Relaxed point defects in Cs2GaAlSe3S (C2/c)

Each is one defect in a periodic cell, named by the atoms that it adds and removes. Nearby atoms may have rearranged, and its site needn't be the most stable one. Unless it was free, the lattice is the bulk crystal's, which may come from another functional.

One Al vacancy (Al7Cs16Ga8S8Se24, charge -2, atomic moments summing to 0.6 μB), loosely relaxed in r2SCAN:
63
Lattice="0 -10.9697 0 -10.9712 0 0.001 2.7374 0 -16.579" pbc="T T T"
Se -3.402 -8.957 -15.192
Cs -6.123 -6.144 -15.162
Se 2.04 -3.425 -15.193
S -0.679 -6.174 -15.03
S -6.158 -0.695 -15.032
Cs 1.966 -8.962 -14.944
Cs -3.398 -3.37 -14.947
Cs -0.648 -0.664 -14.943
Al -4.813 -10.321 -13.751
Al 0.674 -4.836 -13.753
Ga -2.036 -7.543 -13.71
Ga -7.517 -2.061 -13.711
Se -6.257 -8.915 -12.486
Se -3.463 -6.075 -12.459
Se -0.766 -3.447 -12.451
Se -0.61 -8.939 -12.367
Se -8.901 -6.249 -12.446
Se -6.077 -3.472 -12.414
Se -3.435 -0.753 -12.4
Se 2.049 -0.602 -12.412
Ga -4.833 -7.535 -11.152
Al -2.059 -10.311 -11.077
Al -7.53 -4.838 -11.123
Ga 0.652 -2.055 -11.125
Cs -0.722 -6.159 -9.971
Cs -8.853 -8.918 -9.913
Cs -3.398 -3.438 -9.891
Cs -6.188 -0.685 -9.938
S -6.194 -6.173 -9.813
S -0.716 -0.698 -9.788
Se -8.914 -3.449 -9.662
Se -3.458 -8.916 -9.641
Se 0.493 -7.706 -7.087
Se -4.764 -1.987 -6.923
S -7.551 -10.303 -6.782
S -2.061 -4.81 -6.794
Cs -2.07 -10.305 -6.582
Cs -7.404 -4.671 -6.634
Cs -4.94 -7.564 -6.533
Cs 0.658 -2.156 -6.53
Ga -8.993 -8.888 -5.486
Al -0.691 -6.226 -5.534
Al -6.188 -0.623 -5.458
Ga -3.378 -3.424 -5.438
Se -7.833 -7.24 -4.285
Se -10.029 -5.061 -4.337
Se 0.638 -10.397 -4.166
Se -2.177 -7.553 -4.207
Se -4.825 -10.174 -4.136
Se -4.766 -4.826 -4.124
Se -7.553 -2.019 -4.137
Se -1.949 -2.049 -4.105
Ga -0.703 -8.888 -2.772
Al -3.397 -0.618 -2.82
Ga -6.124 -3.388 -2.693
Cs -1.886 -4.967 -1.752
Cs -7.761 -10.065 -1.745
Cs -5.037 -7.346 -1.716
Cs -10.018 -2.392 -1.722
S -2.111 -10.288 -1.531
S -7.292 -4.605 -1.281
Se -4.706 -1.937 -1.345
Se -10.458 -7.662 -1.214

One interstitial S atom (Al8Cs16Ga8S9Se24, charge -2), relaxed in r2SCAN:
65
Lattice="0 -10.9697 0 -10.9712 0 0.001 2.7374 0 -16.579" pbc="T T T"
S -4.125 -1.038 -15.883
Se -3.45 -8.753 -15.179
Se 1.85 -3.473 -15.1
Cs 1.754 -8.81 -14.852
S -0.69 -6.242 -14.918
Cs -3.269 -3.883 -14.938
Cs -0.898 -0.671 -14.903
Cs -6.218 -6.255 -14.791
S -7.051 -0.324 -14.793
Al -4.816 -10.729 -14.207
Ga -2.16 -7.546 -13.6
Al 0.581 -4.874 -13.629
Ga -7.853 -2.021 -13.58
Se -6.226 -9.058 -12.534
Se -6.264 -3.435 -12.42
Se -3.547 -0.837 -12.378
Se -0.749 -8.982 -12.253
Se 1.996 -6.281 -12.345
Se -0.891 -3.563 -12.305
Se -3.513 -6.094 -12.235
Se 1.748 -0.648 -12.181
Ga -4.966 -7.653 -11.142
Al -2.233 -10.407 -11.033
Al -7.606 -4.843 -11.049
Ga 0.448 -2.14 -10.936
Cs -8.825 -8.887 -9.958
Cs -6.256 -0.701 -10.03
Cs -0.787 -6.258 -9.891
Cs -3.524 -3.465 -9.922
S -6.268 -6.187 -9.76
Se -3.572 -8.992 -9.569
S -0.952 -0.795 -9.638
Se -9.017 -3.54 -9.545
Se 0.755 -7.538 -6.919
Se -4.745 -2.037 -6.921
S -1.94 -4.799 -6.791
S -7.461 -10.303 -6.748
Cs -4.797 -7.538 -6.672
Cs 0.766 -1.991 -6.651
Cs -1.982 -10.251 -6.625
Cs -7.452 -4.763 -6.625
Al -0.602 -6.12 -5.472
Ga -3.296 -3.412 -5.467
Ga -8.825 -8.925 -5.438
Al -6.097 -0.661 -5.448
Se -4.682 -10.217 -4.167
Se -7.374 -7.475 -4.206
Se -2.052 -7.484 -4.169
Se -4.68 -4.922 -4.228
Se -10.187 -4.694 -4.163
Se -1.801 -2.01 -4.237
Se -10.187 -10.388 -4.123
Se -7.525 -2.023 -4.123
Ga -0.616 -8.903 -2.868
Al -8.809 -6.133 -2.862
Ga -6.026 -3.442 -2.891
Al -3.265 -0.697 -2.89
Cs -7.459 -10.065 -1.767
Cs -1.88 -4.726 -1.704
S -1.982 -10.278 -1.586
Cs -4.622 -7.504 -1.575
S -7.394 -4.866 -1.596
Se -4.471 -2.221 -1.495
Se -10.213 -7.483 -1.392
Cs -9.761 -2.082 -1.15

One interstitial S atom (Al8Cs16Ga8S9Se24, charge -1, atomic moments summing to 0.6 μB), loosely relaxed in r2SCAN:
65
Lattice="0 -10.9697 0 -10.9712 0 0.001 2.7374 0 -16.579" pbc="T T T"
S -4.466 -1.017 -15.793
Se -3.39 -8.811 -15.165
Se 1.887 -3.506 -15.113
Cs -3.245 -3.878 -14.952
Cs 1.824 -8.882 -14.891
S -0.659 -6.266 -14.944
Cs -0.889 -0.7 -14.866
Cs -6.197 -6.236 -14.846
S -6.882 -0.472 -14.827
Al -4.763 -10.547 -14.007
Ga -2.086 -7.56 -13.605
Al 0.608 -4.904 -13.643
Ga -7.796 -2.133 -13.571
Se -6.195 -9.044 -12.562
Se 2.019 -6.316 -12.361
Se -6.19 -3.482 -12.406
Se -3.499 -0.848 -12.369
Se -0.684 -8.99 -12.261
Se -3.482 -6.111 -12.287
Se -0.856 -3.559 -12.339
Se 1.817 -0.659 -12.268
Ga -4.909 -7.645 -11.141
Al -7.581 -4.88 -11.066
Al -2.171 -10.4 -11.035
Ga 0.503 -2.139 -10.984
Cs -6.227 -0.729 -10.01
Cs -8.829 -8.91 -9.928
Cs -0.761 -6.252 -9.886
Cs -3.48 -3.469 -9.901
S -6.251 -6.238 -9.782
S -0.879 -0.787 -9.676
Se -3.545 -9.004 -9.594
Se -8.971 -3.527 -9.585
Se 0.739 -7.523 -6.916
Se -4.746 -2.027 -6.911
S -7.47 -10.282 -6.766
S -1.968 -4.781 -6.769
Cs -4.783 -7.523 -6.653
Cs -1.997 -10.257 -6.61
Cs -7.457 -4.756 -6.616
Cs 0.725 -2.023 -6.637
Al -0.622 -6.112 -5.463
Al -6.116 -0.64 -5.458
Ga -8.833 -8.907 -5.442
Ga -3.317 -3.399 -5.436
Se -4.704 -10.2 -4.167
Se -7.393 -7.454 -4.195
Se -2.077 -7.482 -4.172
Se -4.705 -4.882 -4.166
Se -10.214 -10.368 -4.135
Se -10.218 -4.687 -4.144
Se -7.554 -2.008 -4.147
Se -1.848 -2.017 -4.147
Ga -0.646 -8.896 -2.865
Ga -6.094 -3.415 -2.866
Al -3.306 -0.652 -2.852
Al -8.83 -6.116 -2.846
Cs -7.467 -10.048 -1.85
Cs -1.968 -4.735 -1.685
Cs -4.654 -7.52 -1.606
S -7.448 -4.826 -1.553
S -2.001 -10.262 -1.541
Se -10.221 -7.497 -1.39
Cs -9.966 -2.058 -1.37
Se -4.625 -2.093 -1.43

One interstitial Se atom (Al8Cs16Ga8S8Se25, charge -2), loosely relaxed in r2SCAN:
65
Lattice="0 -10.9697 0 -10.9712 0 0.001 2.7374 0 -16.579" pbc="T T T"
Se -4.144 -1.08 -15.948
Se -3.456 -8.757 -15.154
Se 1.848 -3.491 -15.085
Cs 1.743 -8.819 -14.853
S -0.676 -6.272 -14.913
Cs -3.237 -3.97 -14.948
Cs -0.862 -0.676 -14.886
Cs -6.221 -6.254 -14.801
S -7.081 -0.328 -14.756
Al -4.859 -10.684 -14.145
Ga -2.148 -7.562 -13.582
Al 0.581 -4.895 -13.621
Ga -7.861 -2.046 -13.555
Se -6.232 -9.052 -12.541
Se -6.259 -3.442 -12.399
Se -3.557 -0.857 -12.378
Se 1.994 -6.296 -12.33
Se -0.89 -3.576 -12.303
Se -0.744 -8.995 -12.223
Se -3.514 -6.109 -12.225
Se 1.739 -0.665 -12.16
Ga -4.962 -7.661 -11.128
Al -2.248 -10.422 -11.032
Al -7.607 -4.857 -11.039
Ga 0.438 -2.153 -10.919
Cs -6.25 -0.712 -10.017
Cs -8.825 -8.891 -9.95
Cs -0.798 -6.27 -9.891
Cs -3.525 -3.466 -9.917
S -6.276 -6.209 -9.75
Se -3.584 -9.011 -9.561
S -0.977 -0.809 -9.633
Se -9.025 -3.562 -9.538
Se 0.754 -7.535 -6.929
Se -4.747 -2.026 -6.921
S -7.444 -10.291 -6.771
S -1.946 -4.795 -6.806
Cs -4.781 -7.53 -6.666
Cs -1.989 -10.242 -6.627
Cs -7.432 -4.74 -6.619
Cs 0.781 -1.976 -6.648
Ga -8.81 -8.911 -5.46
Al -0.602 -6.109 -5.488
Ga -3.293 -3.411 -5.471
Al -6.096 -0.646 -5.448
Se -1.787 -2.013 -4.251
Se -10.193 -10.364 -4.151
Se -4.679 -10.215 -4.156
Se -2.046 -7.48 -4.185
Se -7.37 -7.438 -4.241
Se -4.671 -4.914 -4.218
Se -10.179 -4.681 -4.191
Se -7.511 -2.002 -4.105
Ga -0.613 -8.891 -2.873
Al -8.801 -6.108 -2.877
Ga -6.021 -3.432 -2.879
Al -3.235 -0.685 -2.899
Cs -7.498 -9.969 -1.855
Cs -1.855 -4.739 -1.724
S -1.963 -10.269 -1.577
Cs -4.616 -7.509 -1.575
S -7.4 -4.851 -1.59
Se -4.41 -2.241 -1.519
Se -10.202 -7.466 -1.406
Cs -9.84 -2.05 -1.19

One interstitial Se atom (Al8Cs16Ga8S8Se25, charge -1, atomic moments summing to 0.6 μB), loosely relaxed in r2SCAN:
65
Lattice="0 -10.9697 0 -10.9712 0 0.001 2.7374 0 -16.579" pbc="T T T"
Se -4.426 -1.12 -15.892
Se -3.403 -8.815 -15.156
Se 1.891 -3.509 -15.105
Cs -3.191 -4.002 -14.963
Cs 1.826 -8.897 -14.881
S -0.634 -6.304 -14.924
Cs -6.219 -6.227 -14.84
Cs -0.878 -0.721 -14.848
S -6.878 -0.466 -14.805
Al -4.782 -10.535 -13.982
Ga -2.088 -7.581 -13.587
Al 0.619 -4.915 -13.634
Ga -7.795 -2.133 -13.556
Se -6.209 -9.038 -12.544
Se -6.189 -3.487 -12.397
Se -3.51 -0.856 -12.371
Se 2.023 -6.326 -12.347
Se -3.481 -6.126 -12.269
Se -0.858 -3.574 -12.336
Se -0.685 -9.008 -12.245
Se 1.813 -0.668 -12.25
Ga -4.91 -7.655 -11.122
Al -7.58 -4.883 -11.057
Al -2.182 -10.414 -11.029
Ga 0.498 -2.152 -10.976
Cs -6.231 -0.735 -10.003
Cs -8.829 -8.914 -9.918
Cs -0.763 -6.256 -9.886
Cs -3.484 -3.474 -9.9
S -6.248 -6.239 -9.772
S -0.895 -0.807 -9.672
Se -3.552 -9.021 -9.581
Se -8.977 -3.536 -9.576
Se 0.735 -7.507 -6.929
Se -4.747 -2.016 -6.908
S -7.462 -10.272 -6.774
S -1.972 -4.771 -6.775
Cs -4.775 -7.508 -6.655
Cs -2 -10.251 -6.614
Cs -7.446 -4.729 -6.618
Cs 0.731 -2.011 -6.642
Ga -8.83 -8.888 -5.464
Al -0.623 -6.098 -5.472
Al -6.115 -0.628 -5.456
Ga -3.318 -3.392 -5.437
Se -10.218 -10.345 -4.158
Se -4.7 -10.19 -4.165
Se -2.077 -7.471 -4.18
Se -7.396 -7.422 -4.225
Se -4.702 -4.873 -4.162
Se -10.218 -4.667 -4.161
Se -1.842 -2.008 -4.159
Se -7.549 -1.988 -4.133
Ga -0.647 -8.885 -2.871
Al -8.832 -6.095 -2.861
Ga -6.09 -3.404 -2.86
Al -3.294 -0.643 -2.858
Cs -7.505 -9.973 -1.898
Cs -1.957 -4.734 -1.689
Cs -4.643 -7.523 -1.602
S -7.452 -4.817 -1.562
S -1.992 -10.254 -1.544
Se -10.221 -7.481 -1.403
Se -4.586 -2.105 -1.436
Cs -10.026 -2.031 -1.402

One interstitial Cs atom (Al8Cs17Ga8S8Se24, charge +1), relaxed in r2SCAN:
65
Lattice="0 -10.9697 0 -10.9712 0 0.001 2.7374 0 -16.579" pbc="T T T"
Cs -2.838 -5.468 -16.462
Se -3.341 -8.842 -15.139
Se 2.083 -3.305 -15.109
Cs 2.108 -8.901 -14.853
S -0.275 -6.336 -14.859
Cs -0.602 -0.624 -14.874
S -6.244 -0.418 -14.928
Cs -6.341 -5.993 -14.838
Cs -3.802 -2.687 -14.72
Al -4.826 -10.087 -13.639
Ga -1.893 -7.511 -13.587
Al 0.783 -4.731 -13.615
Ga -7.546 -1.887 -13.603
Se -3.371 -5.922 -12.555
Se -0.773 -3.348 -12.457
Se -6.234 -8.687 -12.373
Se -0.498 -8.899 -12.279
Se -8.842 -6.128 -12.26
Se -6.092 -3.286 -12.304
Se -3.469 -0.528 -12.277
Se 2.021 -0.463 -12.317
Ga -4.743 -7.315 -11.11
Ga 0.63 -1.964 -11.072
Al -2.015 -10.165 -10.978
Al -7.495 -4.681 -10.98
Cs -0.683 -6.052 -9.913
Cs -3.383 -3.343 -9.884
Cs -6.178 -0.567 -9.869
Cs -8.832 -8.798 -9.83
S -6.06 -5.961 -9.736
S -0.739 -0.626 -9.723
Se -3.358 -8.686 -9.605
Se -8.919 -3.308 -9.578
Se 0.624 -7.551 -6.921
Se -4.938 -2.174 -6.891
S -7.56 -10.25 -6.762
S -2.235 -4.892 -6.761
Cs 0.541 -2.066 -6.659
Cs -2.129 -10.308 -6.624
Cs -4.916 -7.528 -6.616
Cs -7.615 -4.808 -6.58
Al -0.803 -6.179 -5.52
Al -6.281 -0.707 -5.505
Ga -8.931 -8.898 -5.426
Ga -3.551 -3.538 -5.383
Se 0.655 -10.399 -4.175
Se -4.837 -10.337 -4.199
Se -2.197 -7.586 -4.205
Se 0.54 -4.738 -4.231
Se -7.789 -1.983 -4.205
Se -2.06 -2.163 -4.122
Se -7.532 -7.518 -4.037
Se -4.926 -4.95 -3.963
Ga -0.748 -8.973 -2.886
Al -9.087 -6.136 -2.878
Ga -6.391 -3.375 -2.895
Al -3.48 -0.782 -2.844
Cs -4.502 -8.121 -1.808
S -2.07 -10.431 -1.57
Cs -7.684 -10.248 -1.621
Cs -2.007 -4.87 -1.647
S -8.015 -4.541 -1.636
Cs -10.413 -1.97 -1.647
Se -10.384 -7.554 -1.379
Se -4.935 -2.065 -1.343

One interstitial Ga atom (Al8Cs16Ga9S8Se24, charge +3), relaxed in r2SCAN:
65
Lattice="0 -10.9697 0 -10.9712 0 0.001 2.7374 0 -16.579" pbc="T T T"
Ga -3.483 -0.425 -15.635
Se -3.487 -8.971 -15.207
Se 2.303 -3.678 -15.204
S -5.812 -0.705 -15.164
S -0.48 -6.319 -15.061
Cs 2.113 -8.884 -15.026
Cs -3.171 -3.979 -15.037
Cs -0.008 -0.982 -15.022
Cs -6.16 -6.25 -14.933
Ga -1.743 -7.627 -13.657
Al 0.839 -4.98 -13.723
Al -4.89 -10.255 -13.606
Ga -7.388 -2.384 -13.626
Se -3.206 -0.852 -12.913
Se -0.357 -9.156 -12.545
Se -3.331 -6.294 -12.508
Se -0.627 -3.541 -12.546
Se -8.645 -0.728 -12.489
Se -6.32 -8.979 -12.35
Se -8.787 -6.373 -12.37
Se -5.831 -3.636 -12.403
Al -1.851 -10.489 -11.305
Ga 0.84 -2.195 -11.224
Ga -4.71 -7.681 -11.116
Al -7.365 -4.96 -11.095
Cs -0.641 -6.199 -9.966
S -0.595 -0.848 -9.97
Se -3.317 -9.235 -9.843
Cs -8.913 -8.998 -9.765
S -5.987 -6.259 -9.799
Cs -3.273 -3.433 -9.841
Cs -6.189 -0.779 -9.843
Se -8.769 -3.53 -9.711
Se 0.548 -7.414 -6.911
Se -4.887 -1.967 -6.793
S -7.62 -10.218 -6.718
Cs -4.864 -7.481 -6.656
Cs 0.551 -2.046 -6.68
Cs -7.576 -4.76 -6.642
S -2.195 -4.623 -6.647
Cs -2.151 -10.265 -6.533
Ga -9.023 -8.806 -5.457
Al -0.819 -6.02 -5.445
Al -6.275 -0.552 -5.41
Ga -3.53 -3.289 -5.278
Se 0.532 -10.285 -4.189
Se -7.579 -7.376 -4.182
Se -2.274 -7.401 -4.171
Se -4.974 -10.065 -4.053
Se 0.561 -4.596 -4.146
Se -7.791 -1.87 -4.099
Se -4.862 -4.768 -3.901
Se -2.237 -1.958 -3.744
Ga -6.621 -3.544 -2.979
Ga -0.818 -8.789 -2.886
Al -9.072 -6.072 -2.874
Al -3.56 -0.337 -2.651
Cs -7.869 -9.97 -1.872
Cs -4.84 -7.477 -1.624
Cs -2.024 -4.876 -1.589
Cs -10.334 -1.963 -1.63
S -7.783 -4.76 -1.483
S -2.16 -10.045 -1.432
Se -10.395 -7.435 -1.401
Se -5.208 -1.53 -0.919

One interstitial Ga atom (Al8Cs16Ga9S8Se24, charge +1), loosely relaxed in r2SCAN:
65
Lattice="0 -10.9697 0 -10.9712 0 0.001 2.7374 0 -16.579" pbc="T T T"
Cs 0.47 -1.465 -15.882
Se 2.431 -3.875 -15.107
Se -3.511 -8.896 -15.043
Cs 1.842 -8.835 -14.965
S -0.703 -6.17 -14.998
Cs -3.486 -3.265 -14.964
S -6.214 -0.688 -14.994
Cs -6.022 -6.27 -14.888
Ga -1.729 -10.782 -14.122
Al -5.011 -10.27 -13.654
Al 0.716 -4.898 -13.69
Ga -2.097 -7.395 -13.619
Ga -7.484 -2.149 -13.645
Se -0.77 -3.379 -12.616
Se 1.992 -0.61 -12.569
Se -0.717 -8.954 -12.369
Se -6.371 -8.867 -12.363
Se 1.994 -6.305 -12.278
Se -3.505 -6 -12.344
Se -6.049 -3.459 -12.274
Se -3.529 -0.672 -12.333
Ga 0.618 -2.029 -11.216
Ga -4.895 -7.489 -11.061
Al -7.577 -4.822 -11.047
Al -2.136 -10.26 -10.936
Cs -0.703 -6.081 -9.879
Cs -6.315 -0.716 -9.867
Cs -8.984 -8.975 -9.848
Cs -3.359 -3.363 -9.845
S -0.734 -0.684 -9.817
S -6.237 -6.14 -9.731
Se -8.993 -3.381 -9.675
Se -3.491 -8.864 -9.565
Se 0.677 -7.515 -6.92
Se -4.79 -2.016 -6.903
S -7.555 -10.265 -6.789
S -2.032 -4.747 -6.767
Cs -2.056 -10.254 -6.582
Cs -4.87 -7.497 -6.627
Cs -7.555 -4.769 -6.625
Cs 0.62 -2.045 -6.65
Al -0.695 -6.108 -5.49
Al -6.207 -0.628 -5.494
Ga -8.893 -8.898 -5.438
Ga -3.397 -3.4 -5.421
Se -4.849 -10.152 -4.199
Se -2.153 -7.467 -4.21
Se 0.686 -4.712 -4.154
Se -7.648 -2.027 -4.224
Se -10.267 -10.368 -4.141
Se -7.459 -7.513 -4.117
Se -4.784 -4.881 -4.15
Se -1.975 -2.022 -4.067
Ga -0.691 -8.857 -2.931
Ga -6.216 -3.428 -2.909
Al -3.466 -0.587 -2.901
Al -8.904 -6.132 -2.835
Cs -7.57 -10.249 -1.67
Cs -2.036 -4.864 -1.693
Cs -10.102 -2.16 -1.68
S -2.136 -10.149 -1.645
Cs -4.792 -7.538 -1.633
S -7.544 -4.798 -1.547
Se -4.883 -1.966 -1.453
Se -10.289 -7.517 -1.389

One interstitial Ga atom (Al8Cs16Ga9S8Se24, charge +2, atomic moments summing to 0.7 μB), relaxed in r2SCAN:
65
Lattice="0 -10.9697 0 -10.9712 0 0.001 2.7374 0 -16.579" pbc="T T T"
Ga -3.518 -0.58 -15.562
Se -3.526 -8.99 -15.183
Se 2.228 -3.596 -15.191
S -6.024 -0.665 -15.055
Cs 2.094 -8.891 -14.991
S -0.538 -6.303 -15.033
Cs -3.219 -3.942 -15.019
Cs -0.159 -0.911 -14.985
Cs -6.18 -6.234 -14.918
Ga -1.853 -7.62 -13.651
Al 0.784 -4.925 -13.715
Ga -7.408 -2.238 -13.658
Al -4.935 -10.241 -13.562
Se -3.373 -0.817 -12.627
Se -0.468 -9.124 -12.494
Se -3.374 -6.241 -12.458
Se -0.684 -3.496 -12.506
Se -8.839 -6.324 -12.368
Se -5.912 -3.57 -12.409
Se -8.739 -0.672 -12.444
Se -6.345 -8.916 -12.322
Al -1.952 -10.43 -11.186
Ga 0.778 -2.139 -11.173
Ga -4.765 -7.614 -11.065
Al -7.426 -4.898 -11.091
Cs -0.68 -6.196 -9.929
S -0.642 -0.791 -9.888
Cs -6.167 -0.746 -9.865
Cs -8.934 -8.988 -9.787
S -6.062 -6.192 -9.771
Cs -3.329 -3.429 -9.849
Se -3.364 -9.097 -9.725
Se -8.819 -3.487 -9.675
Se 0.606 -7.449 -6.91
Se -4.842 -1.993 -6.851
S -7.583 -10.233 -6.746
Cs -4.831 -7.494 -6.671
S -2.133 -4.711 -6.709
Cs 0.577 -2.054 -6.673
Cs -2.1 -10.279 -6.589
Cs -7.536 -4.747 -6.599
Ga -8.965 -8.835 -5.455
Al -0.768 -6.065 -5.453
Ga -3.477 -3.358 -5.355
Al -6.244 -0.59 -5.443
Se 0.587 -10.314 -4.195
Se -7.517 -7.419 -4.167
Se -2.229 -7.441 -4.175
Se -7.725 -1.945 -4.155
Se -4.889 -10.114 -4.123
Se 0.613 -4.64 -4.148
Se -4.843 -4.797 -4.003
Se -2.082 -1.985 -3.966
Ga -0.779 -8.835 -2.893
Al -8.978 -6.07 -2.858
Ga -6.363 -3.379 -2.848
Al -3.49 -0.493 -2.789
Cs -7.769 -10.061 -1.905
Cs -4.818 -7.499 -1.656
Cs -2.059 -4.81 -1.658
Cs -10.296 -1.998 -1.659
S -2.134 -10.162 -1.502
S -7.664 -4.744 -1.507
Se -10.342 -7.468 -1.41
Se -4.966 -1.877 -1.271

One interstitial Al atom (Al9Cs16Ga8S8Se24, charge +3), loosely relaxed in r2SCAN:
65
Lattice="0 -10.9697 0 -10.9712 0 0.001 2.7374 0 -16.579" pbc="T T T"
Al -3.524 -0.436 -15.568
Se -3.488 -8.989 -15.241
Se 2.327 -3.686 -15.23
S -5.821 -0.708 -15.193
S -0.476 -6.325 -15.088
Cs -3.158 -4.024 -15.08
Cs 0.047 -0.987 -15.069
Cs 2.115 -8.877 -15.046
Cs -6.142 -6.27 -14.941
Al 0.848 -4.982 -13.751
Ga -1.78 -7.639 -13.706
Ga -7.371 -2.367 -13.653
Al -4.922 -10.244 -13.617
Se -3.205 -0.864 -12.989
Se -0.375 -9.158 -12.595
Se -0.621 -3.536 -12.582
Se -3.315 -6.292 -12.499
Se -8.639 -0.72 -12.516
Se -6.338 -8.976 -12.36
Se -8.775 -6.372 -12.394
Se -5.815 -3.615 -12.423
Al -1.85 -10.498 -11.346
Ga 0.847 -2.189 -11.258
Ga -4.709 -7.684 -11.132
Al -7.35 -4.954 -11.121
Cs -0.637 -6.206 -10.016
S -0.604 -0.856 -10.006
Se -3.326 -9.268 -9.877
Cs -3.286 -3.434 -9.851
Cs -8.958 -9.036 -9.783
S -5.98 -6.254 -9.816
Cs -6.195 -0.783 -9.844
Se -8.763 -3.523 -9.744
Se 0.529 -7.409 -6.922
Se -4.896 -1.953 -6.782
S -7.628 -10.208 -6.739
Cs -4.875 -7.446 -6.67
Cs 0.511 -2.014 -6.694
Cs -2.198 -10.238 -6.556
Cs -7.592 -4.717 -6.63
S -2.212 -4.61 -6.646
Ga -9.034 -8.8 -5.472
Al -0.829 -6.008 -5.456
Al -6.293 -0.534 -5.412
Ga -3.538 -3.276 -5.265
Se 0.51 -10.274 -4.21
Se -7.589 -7.365 -4.198
Se -2.289 -7.391 -4.184
Se 0.558 -4.581 -4.161
Se -4.982 -10.057 -4.053
Se -7.801 -1.865 -4.109
Se -4.881 -4.735 -3.88
Se -2.243 -1.941 -3.741
Ga -0.842 -8.788 -2.901
Al -9.066 -6.048 -2.886
Ga -6.609 -3.484 -2.937
Al -3.587 -0.341 -2.643
Cs -7.89 -9.941 -1.903
Cs -4.867 -7.466 -1.639
Cs -2.032 -4.85 -1.618
Cs -10.334 -1.954 -1.644
S -7.788 -4.741 -1.479
S -2.183 -10.033 -1.434
Se -10.403 -7.426 -1.43
Se -5.267 -1.462 -0.889

One interstitial Al atom (Al9Cs16Ga8S8Se24, charge +2, atomic moments summing to 0.5 μB), loosely relaxed in r2SCAN:
65
Lattice="0 -10.9697 0 -10.9712 0 0.001 2.7374 0 -16.579" pbc="T T T"
Al -3.503 -0.632 -15.55
Se -3.471 -9.086 -15.235
Se 2.251 -3.622 -15.223
S -0.515 -6.312 -15.065
Cs -3.159 -3.996 -15.06
S -5.89 -0.711 -15.117
Cs 2.057 -8.868 -15.034
Cs -6.162 -6.242 -14.967
Cs -0.126 -0.951 -15.031
Ga -1.824 -7.656 -13.695
Al 0.805 -4.943 -13.736
Ga -7.368 -2.284 -13.695
Al -4.892 -10.261 -13.563
Se -3.359 -0.83 -12.594
Se -0.444 -9.139 -12.507
Se -3.349 -6.277 -12.506
Se -0.651 -3.504 -12.531
Se -8.688 -0.692 -12.511
Se -6.329 -8.919 -12.375
Se -8.82 -6.338 -12.382
Se -5.872 -3.603 -12.442
Al -1.93 -10.443 -11.191
Ga 0.815 -2.136 -11.213
Ga -4.743 -7.63 -11.096
Al -7.395 -4.911 -11.118
Cs -0.657 -6.198 -9.988
Cs -3.311 -3.428 -9.873
S -0.587 -0.791 -9.906
Cs -6.151 -0.747 -9.9
Cs -8.922 -8.993 -9.808
S -6.037 -6.206 -9.797
Se -3.334 -9.086 -9.738
Se -8.786 -3.487 -9.714
Se 0.561 -7.429 -6.922
S -7.618 -10.208 -6.762
Se -4.876 -1.968 -6.845
Cs -4.86 -7.446 -6.672
S -2.172 -4.679 -6.699
Cs 0.533 -2.032 -6.687
Cs -2.153 -10.252 -6.571
Cs -7.564 -4.704 -6.597
Ga -9.005 -8.816 -5.471
Al -0.804 -6.042 -5.458
Al -6.283 -0.559 -5.451
Ga -3.517 -3.33 -5.34
Se 0.548 -10.294 -4.207
Se -7.558 -7.395 -4.185
Se -2.268 -7.42 -4.183
Se 0.58 -4.611 -4.162
Se -7.779 -1.913 -4.18
Se -4.93 -10.075 -4.14
Se -4.881 -4.747 -3.962
Se -2.153 -1.963 -3.915
Ga -0.816 -8.817 -2.903
Al -9.01 -6.041 -2.874
Ga -6.423 -3.323 -2.839
Al -3.568 -0.453 -2.766
Cs -7.838 -10 -1.912
Cs -4.856 -7.484 -1.669
Cs -2.065 -4.82 -1.653
Cs -10.308 -1.987 -1.672
S -2.185 -10.122 -1.507
S -7.714 -4.714 -1.511
Se -10.374 -7.441 -1.43
Se -5.174 -1.703 -1.215

S in place of one Cs atom (Al8Cs15Ga8S9Se24, charge +1), relaxed in r2SCAN:
64
Lattice="0 -10.9697 0 -10.9712 0 0.001 2.7374 0 -16.579" pbc="T T T"
Cs 1.948 -9.007 -15.221
Se -3.422 -8.797 -15.229
Se 2.187 -3.437 -15.23
S -0.585 -6.205 -15.083
Cs -3.83 -3.809 -15.146
S -6.2 -0.592 -15.08
Cs -0.763 -0.77 -14.954
Al -4.767 -10.251 -13.938
Al 0.729 -4.778 -13.939
Ga -1.987 -7.5 -13.704
Ga -7.483 -2.006 -13.701
S -6.887 -6.886 -13.554
Se -8.907 -0.543 -12.458
Se -0.553 -8.917 -12.419
Se -6.221 -8.728 -12.447
Se -8.727 -6.211 -12.427
Se -3.345 -6.013 -12.399
Se -0.643 -3.574 -12.446
Se -6.01 -3.342 -12.364
Se -3.572 -0.623 -12.414
Ga 0.713 -2.039 -11.182
Al -2.032 -10.273 -11.148
Ga -4.658 -7.384 -11.015
Al -7.365 -4.689 -11.02
Cs -3.299 -3.317 -9.907
S -0.719 -0.709 -9.887
Cs -8.966 -9.008 -9.793
Cs -0.767 -6.208 -9.829
S -6.136 -6.125 -9.754
Cs -6.251 -0.715 -9.847
Se -8.926 -3.474 -9.667
Se -3.429 -8.94 -9.641
Se 0.677 -7.537 -6.92
Se -4.779 -2.023 -6.935
S -7.517 -10.278 -6.816
S -2.039 -4.784 -6.821
Cs 0.636 -2.058 -6.652
Cs -2.048 -10.284 -6.575
Cs -4.832 -7.539 -6.628
Cs -7.519 -4.781 -6.588
Ga -8.88 -8.932 -5.456
Al -0.717 -6.126 -5.496
Ga -3.385 -3.423 -5.463
Al -6.175 -0.635 -5.494
Se 0.689 -10.379 -4.179
Se -4.808 -10.204 -4.161
Se -7.456 -7.525 -4.171
Se -2.152 -7.509 -4.208
Se -4.775 -4.879 -4.189
Se 0.675 -4.715 -4.207
Se -7.628 -2.008 -4.226
Se -1.971 -2.039 -4.129
Ga -0.696 -8.892 -2.891
Al -8.916 -6.143 -2.893
Ga -6.2 -3.424 -2.925
Al -3.435 -0.666 -2.846
Cs -7.569 -10.235 -1.704
Cs -4.789 -7.495 -1.707
Cs -2.031 -4.8 -1.703
Cs -10.206 -2.081 -1.704
S -2.079 -10.288 -1.583
S -7.558 -4.802 -1.647
Se -10.277 -7.508 -1.428
Se -4.829 -2.056 -1.404
